Relaxed point defects in CdZn2O3 (Cmc21)

Each is one defect in a periodic cell, named by the atoms that it adds and removes. Nearby atoms may have rearranged, and its site needn't be the most stable one. Unless it was free, the lattice is the bulk crystal's, which may come from another functional.

Li in place of one Zn atom (Cd24LiO72Zn47, charge -1), relaxed in r2SCAN+rVV10:
144
Lattice="0 -11.6353 5.3009 10.0906 5.8177 5.3009 -10.0906 5.8177 5.3009" pbc="T T T"
O 1.868 2.046 1.937
O -1.862 2.04 1.961
O 0.002 -1.131 2.199
Cd 0.039 1.064 2.5
Cd 0.002 -4.811 2.632
Zn -1.717 -1.955 2.638
Zn 1.724 -1.961 2.636
Zn -3.322 0.95 2.645
Zn 3.297 0.96 2.608
O -1.84 -2.04 4.605
O 1.836 -2.044 4.605
O -3.214 0.872 4.609
O 3.212 0.865 4.594
O -1.852 3.8 4.606
O 1.846 3.801 4.594
O -5.046 -1.777 4.825
O 5.055 -1.779 4.843
O -0.005 1.145 4.777
O 5.053 4.047 4.832
O -0.009 -10.486 4.897
O -0.007 -4.725 4.863
O -5.048 4.037 4.851
Cd 0 -1.007 5.212
Cd 5.044 1.881 5.224
Zn 1.722 1.957 5.241
Cd 0.002 4.791 5.228
Cd 0.041 -6.924 5.266
Zn -1.721 -3.871 5.295
Zn 1.715 -3.876 5.29
Zn -3.32 -0.958 5.292
Zn 3.32 -0.959 5.28
Cd -5.051 1.879 5.26
Zn -1.72 1.959 5.263
Zn -6.784 4.894 5.288
Zn -3.331 4.886 5.292
Zn 3.326 4.874 5.278
Zn 6.781 4.87 5.287
O -6.881 -0.878 7.244
O 3.208 -0.882 7.246
O -1.838 2.03 7.233
O 1.84 2.032 7.215
O 3.211 4.947 7.244
O -3.217 -6.682 7.262
O 3.215 -6.674 7.255
O -1.846 -3.786 7.261
O 1.836 -3.782 7.256
O -3.211 -0.884 7.257
O 6.895 -0.877 7.252
O -8.259 2.019 7.261
O 8.266 2.026 7.26
O -6.874 4.923 7.264
O -3.199 4.944 7.258
O 6.885 4.938 7.255
O -1.829 7.864 7.258
O 1.836 7.855 7.25
O -0.002 -6.95 7.51
O -5.058 -4.038 7.477
O 5.058 -4.033 7.489
O -0.002 -1.13 7.453
O -5.042 1.773 7.495
O 5.051 1.775 7.463
O 0.002 4.686 7.466
O -5.035 7.592 7.509
O 5.041 7.602 7.497
Zn -1.733 -7.771 7.939
Zn 1.741 -7.797 7.909
Cd -5.056 -7.685 7.921
Cd 5.042 -7.696 7.892
Zn 3.326 -4.854 7.938
Zn 6.787 -4.861 7.943
Cd -0.002 -4.791 7.897
Zn -1.719 -1.955 7.939
Zn 1.718 -1.951 7.932
Zn 8.374 -1.962 7.948
Cd -5.053 -1.884 7.924
Cd 5.052 -1.872 7.903
Zn -6.771 0.944 7.946
Zn -3.313 0.949 7.938
Cd 0.005 1.028 7.877
Zn 3.322 0.955 7.912
Zn 6.775 0.955 7.936
Cd -5.036 3.937 7.908
Zn -1.719 3.857 7.931
Zn 1.727 3.859 7.913
Cd 5.044 3.932 7.894
Zn -3.311 6.777 7.938
Cd 0.001 6.843 7.9
Zn 3.316 6.774 7.94
Zn -6.794 -4.86 7.978
Zn -3.337 -4.853 7.959
Zn -8.351 -1.974 7.977
O -6.911 -4.952 9.902
O -3.241 -4.912 9.924
O 3.203 -4.925 9.905
O 6.864 -4.933 9.908
O -8.236 -2.05 9.902
O -1.823 -2.019 9.903
O 1.828 -2.021 9.898
O 8.241 -2.022 9.909
O -6.878 0.881 9.909
O -3.194 0.882 9.903
O 3.203 0.879 9.873
O 6.876 0.887 9.901
O -1.833 3.784 9.897
O 1.844 3.787 9.875
O -3.195 6.699 9.906
O 3.203 6.693 9.903
O -1.821 9.612 9.914
O 1.839 9.59 9.906
O -0.012 -4.676 10.137
O 5.043 -1.765 10.135
O 0.002 1.142 10.099
O 0.001 6.94 10.132
O -5.035 -1.768 10.151
Li -8.359 -3.863 10.603
Cd -5.133 -3.938 10.567
Zn -1.742 -3.852 10.591
Zn 1.716 -3.852 10.587
Cd 5.04 -3.923 10.565
Zn 8.368 -3.862 10.591
Zn -6.798 -0.975 10.582
Zn -3.313 -0.951 10.594
Cd 0.003 -1.003 10.577
Zn 3.314 -0.943 10.585
Zn 6.773 -0.941 10.597
Cd -5.04 1.873 10.557
Cd 5.032 1.88 10.557
Zn -1.712 1.957 10.6
Zn 1.724 1.959 10.574
Cd 0.011 4.779 10.555
Zn -3.31 4.869 10.588
Zn 3.318 4.863 10.588
Zn -1.715 7.783 10.595
Zn 1.721 7.773 10.597
Cd 0.025 10.647 10.557
O 3.203 -0.874 12.542
O 1.844 2.036 12.519
O -3.2 -0.874 12.559
O -1.812 2.023 12.561
O 0.008 -1.099 12.8
O 0.007 4.672 12.777
Zn 1.725 -1.947 13.247
Zn -1.71 -1.939 13.252
Cd 0.043 1.069 13.309

Li in place of one Zn atom (Cd24LiO72Zn47, charge +1), loosely relaxed in r2SCAN+rVV10:
144
Lattice="0 -11.6353 5.3009 10.0906 5.8177 5.3009 -10.0906 5.8177 5.3009" pbc="T T T"
O -1.808 2 1.97
O 1.839 2.066 1.997
O -0.004 -1.135 2.135
Cd -0.013 -4.807 2.6
Zn -1.721 -1.959 2.63
Zn 1.71 -1.981 2.639
Cd 0.069 1.01 2.603
Zn 3.286 0.954 2.614
Zn -3.335 0.924 2.663
O -1.84 -2.022 4.593
O 1.83 -2.025 4.595
O -3.23 0.879 4.613
O 3.211 0.871 4.585
O -1.86 3.758 4.616
O 1.826 3.783 4.633
O -0.014 -4.675 4.834
O -0.005 1.116 4.836
O 5.061 4.024 4.78
O -5.075 4.087 4.795
O -5.03 -1.838 4.9
O 5.044 -1.769 4.882
Cd 0.052 -6.836 5.277
Zn 1.718 -3.858 5.279
Zn -1.731 -3.849 5.288
Zn -3.318 -0.951 5.299
Cd -0.005 -1.038 5.274
Zn 3.306 -0.947 5.296
Cd -5.055 1.91 5.265
Zn -1.726 1.928 5.305
Zn 1.724 1.943 5.283
Cd 5.031 1.875 5.268
Zn -6.825 4.74 5.312
Zn -3.329 4.833 5.316
Cd -0.019 4.777 5.26
Zn 3.339 4.834 5.277
Zn 6.768 4.82 5.305
O -3.201 -6.733 7.238
O 1.832 -3.795 7.242
O -6.886 -0.86 7.236
O -8.261 2.011 7.249
O 8.243 2.027 7.246
O -6.899 4.924 7.244
O 3.247 4.911 7.239
O 1.838 7.788 7.227
O 3.209 -6.698 7.25
O -1.879 -3.795 7.253
O -3.214 -0.877 7.264
O 3.196 -0.885 7.262
O 6.901 -0.877 7.262
O -1.838 2.012 7.267
O 1.839 2.007 7.254
O -3.219 4.91 7.271
O 6.868 4.924 7.261
O -5.08 7.535 7.33
O -1.856 7.835 7.259
O 5.066 7.585 7.422
O -0.007 -6.939 7.508
O 5.065 -4.048 7.527
O -0.013 -1.154 7.504
O -5.043 1.793 7.492
O 5.046 1.76 7.485
O -0.01 4.666 7.489
O -5.098 -4.084 7.716
Zn -6.862 -4.909 7.845
Cd 5.025 -7.763 7.853
Cd -5.044 -7.728 7.871
Zn 3.317 -4.874 7.913
Zn 6.784 -4.902 7.919
Cd -0.015 -4.775 7.895
Zn -1.742 -1.967 7.948
Zn 1.719 -1.971 7.938
Zn 8.385 -1.964 7.91
Cd -5.062 -1.858 7.893
Cd 5.049 -1.872 7.885
Zn 3.327 0.945 7.95
Zn -6.766 0.956 7.948
Cd 0.001 1.012 7.909
Zn 1.733 3.857 7.891
Zn 3.345 6.747 7.915
Zn -3.359 6.758 7.906
Cd -0.015 6.827 7.903
Zn -1.709 -7.774 7.972
Zn 1.725 -7.764 7.966
Zn -3.304 -4.919 7.958
Zn -8.354 -1.948 7.961
Zn -3.328 0.953 7.959
Zn 6.768 0.955 7.954
Zn -1.73 3.84 7.957
Cd -5.065 3.946 7.957
Cd 5.052 3.905 7.967
O -7.436 -5.125 9.8
O -8.96 -5.054 9.881
O -3.245 -4.975 9.922
O 3.172 -4.979 9.877
O 6.915 -4.978 9.897
O -1.862 -2.056 9.909
O 1.83 -2.064 9.901
O -8.242 -1.989 9.888
O 8.283 -2.008 9.892
O -6.867 0.908 9.91
O -3.212 0.863 9.928
O 3.238 0.856 9.919
O 6.853 0.902 9.924
O -1.854 3.756 9.925
O 1.851 3.787 9.854
O -3.227 6.703 9.873
O 3.255 6.654 9.876
O 1.884 9.438 9.856
O -1.805 9.616 9.91
O -0.04 -4.701 10.127
O -5.073 -1.793 10.13
O 5.069 -1.811 10.132
O -0.024 6.91 10.134
O 0 1.1 10.15
Cd -5.102 -3.95 10.427
Cd 4.985 -3.983 10.494
Zn 1.729 1.959 10.512
Cd 0.007 4.747 10.54
Cd 0.086 10.478 10.528
Zn -1.758 -3.883 10.598
Zn 1.696 -3.9 10.572
Cd -0.011 -1.07 10.552
Zn -3.339 -0.975 10.588
Zn 3.323 -0.996 10.551
Zn -6.792 -0.929 10.586
Zn 6.766 -0.924 10.576
Cd -5.035 1.886 10.584
Zn -1.721 1.929 10.611
Zn 3.33 4.836 10.581
Zn -3.312 4.881 10.592
Zn 1.734 7.642 10.59
Zn -1.738 7.76 10.582
Zn 8.015 -3.684 10.707
Cd 5.03 1.846 10.697
Li -8.248 -3.594 10.771
O 3.198 -0.922 12.521
O 1.867 2.085 12.462
O -3.22 -0.909 12.552
O -1.783 1.987 12.604
O 0.004 -1.154 12.798
O 0.006 4.676 12.766
Cd 0.085 1.016 13.128
Zn -1.731 -1.972 13.236
Zn 1.725 -2.021 13.211
